Relaxed structures: Cmcm TiSi2(021) on Pm-3m YAg(110)

2 cells of TiSi2(021) on 3 of YAg(110), with [100] along [001]; the film is strained by +2.5% and +0.3% in the plane and −0.6% along its normal. The learned potential PET-MAD placed the film on the substrate, for up to three pairs of terminations. DFT then relaxed up to 6 Å on each side of the interface, with the rest of the substrate held and the rest of the film rigid, and the same atoms of each slab alone.

The interface (15 Ag, 32 Si, 16 Ti and 15 Y atoms), relaxed in r2SCAN+rVV10:
78
Lattice="3.61 0 0 0 15.3159 0 0 0 38.4" pbc="T T F"
Y 0.001 5.102 7.407
Y 0.001 10.208 7.407
Y 0.001 15.313 7.407
Ag 1.804 2.549 7.623
Ag 1.804 7.654 7.623
Ag 1.804 12.76 7.623
Ag 1.806 5.102 9.88
Ag 1.806 10.207 9.88
Ag 1.806 15.312 9.88
Y 3.609 2.548 9.988
Y 3.609 7.653 9.988
Y 3.609 12.758 9.988
Y 0 0 12.52
Ag 1.805 2.553 12.52
Y 0 5.105 12.52
Ag 1.805 7.658 12.52
Y 0 10.211 12.52
Ag 1.805 12.763 12.52
Ag 1.806 5.149 14.899
Y 0.002 12.684 15.038
Ag 1.806 15.197 14.956
Y 0 2.527 15.07
Y 0.002 7.747 15.096
Ag 1.807 10.222 15.327
Y 0.002 0.074 17.44
Y 0.003 5.048 17.397
Ag 1.808 12.816 17.524
Ag 1.808 7.625 17.704
Ag 1.805 2.572 18.044
Y 0.004 10.279 18.009
Si 0.004 13.166 19.33
Si 1.809 5.67 19.458
Si 0.004 1.443 19.871
Si 1.809 8.997 19.877
Ti 1.809 11.634 20.537
Ti 0.004 3.946 20.557
Ti 1.809 14.847 20.61
Ti 0.004 7.217 20.73
Si 1.81 2.145 21.343
Si 0.004 9.838 21.292
Si 0.004 13.002 21.69
Si 1.809 5.307 21.759
Si 1.809 7.558 22.544
Si 0.004 15.217 22.504
Si 1.809 10.653 22.934
Si 0.005 2.995 22.952
Ti 0.004 5.601 23.572
Ti 1.809 13.27 23.557
Ti 0.004 8.888 23.84
Ti 1.81 1.22 23.85
Si 1.81 3.827 24.482
Si 0.004 11.494 24.462
Si 1.809 6.951 24.86
Si 0.004 14.609 24.86
Si 0.004 1.536 25.688
Si 1.81 9.193 25.688
Si 0.005 4.671 26.054
Si 1.81 12.329 26.054
Ti 0.003 7.228 26.667
Ti 1.808 14.886 26.667
Ti 1.81 2.883 26.936
Ti 0.005 10.541 26.936
Si 1.81 5.458 27.591
Si 0.005 13.116 27.591
Si 0.002 0.866 28.006
Si 1.807 8.524 28.006
Si 0.005 3.124 28.778
Si 1.81 10.782 28.778
Si 0.005 6.328 29.217
Si 1.81 13.985 29.217
Ti 1.807 1.278 29.811
Ti 0.002 8.936 29.811
Ti 1.81 4.508 30.041
Ti 0.005 12.166 30.041
Si 1.81 7.052 30.692
Si 0.005 14.71 30.692
Si 0.005 2.915 31.081
Si 1.811 10.573 31.081

The strained slab of Cmcm TiSi2(021) alone (32 Si and 16 Ti atoms), relaxed in r2SCAN+rVV10:
48
Lattice="3.61 0 0 0 15.3159 0 0 0 25.6" pbc="T T F"
Si 1.812 5.562 6.986
Si 0.007 13.22 6.986
Si 0.007 1.367 7.283
Si 1.812 9.025 7.283
Ti 0.007 3.934 7.998
Ti 1.812 11.592 7.998
Ti 0.007 7.138 8.275
Ti 1.812 14.796 8.275
Si 1.812 2.093 8.756
Si 0.007 9.751 8.756
Si 1.812 5.328 9.275
Si 0.007 12.986 9.275
Si 1.812 7.574 10.053
Si 0.007 15.232 10.053
Si 0.007 2.954 10.439
Si 1.812 10.612 10.439
Ti 0.007 5.556 11.104
Ti 1.812 13.214 11.104
Ti 1.812 1.194 11.388
Ti 0.007 8.851 11.388
Si 1.812 3.78 11.989
Si 0.007 11.438 11.989
Si 1.812 6.912 12.39
Si 0.006 14.57 12.39
Si 0.007 1.496 13.218
Si 1.812 9.154 13.218
Si 0.007 4.632 13.585
Si 1.812 12.29 13.585
Ti 0.005 7.189 14.198
Ti 1.81 14.847 14.198
Ti 1.812 2.844 14.467
Ti 0.007 10.502 14.467
Si 1.812 5.419 15.122
Si 0.007 13.077 15.122
Si 0.004 0.827 15.537
Si 1.809 8.485 15.537
Si 0.007 3.085 16.308
Si 1.812 10.743 16.308
Si 0.008 6.288 16.748
Si 1.813 13.946 16.748
Ti 1.809 1.239 17.342
Ti 0.004 8.897 17.342
Ti 1.813 4.469 17.572
Ti 0.008 12.127 17.572
Si 1.812 7.013 18.223
Si 0.007 14.671 18.223
Si 0.008 2.876 18.612
Si 1.813 10.534 18.612
